Relaxed crystal structures

NaMgAs (P4/nmm), relaxed in r2SCAN:
{"group": "P4/nmm", "origin": 2, "cell": {"a": 4.393, "c": 7.111}, "sites": [["Na", "2c", 0.25, 0.25, 0.3674], ["Mg", "2a", 0.75, 0.25, 0], ["As", "2c", 0.25, 0.25, 0.7843]]}

LiMgAs (P4/nmm), relaxed in r2SCAN:
{"group": "P4/nmm", "origin": 2, "cell": {"a": 4.287, "c": 6.645}, "sites": [["Li", "2c", 0.25, 0.25, 0.3782], ["Mg", "2a", 0.75, 0.25, 0], ["As", "2c", 0.25, 0.25, 0.7639]]}

NaCdAs (F-43m), relaxed in r2SCAN:
{"group": "F-43m", "cell": {"a": 6.55}, "sites": [["Na", "4a", 0, 0, 0], ["Cd", "4b", 0.5, 0.5, 0.5], ["As", "4c", 0.25, 0.25, 0.25]]}

LiCdAs (P4/nmm), relaxed in r2SCAN:
{"group": "P4/nmm", "origin": 2, "cell": {"a": 4.306, "c": 6.778}, "sites": [["Li", "2c", 0.25, 0.25, 0.3604], ["Cd", "2a", 0.75, 0.25, 0], ["As", "2c", 0.25, 0.25, 0.7426]]}

NaMgAs (F-43m), relaxed in r2SCAN:
{"group": "F-43m", "cell": {"a": 6.495}, "sites": [["Na", "4a", 0, 0, 0], ["Mg", "4b", 0.5, 0.5, 0.5], ["As", "4c", 0.25, 0.25, 0.25]]}

NaCdAs (P4/nmm), relaxed in r2SCAN:
{"group": "P4/nmm", "origin": 2, "cell": {"a": 4.408, "c": 7.285}, "sites": [["Na", "2c", 0.25, 0.25, 0.3555], ["Cd", "2a", 0.75, 0.25, 0], ["As", "2c", 0.25, 0.25, 0.7657]]}
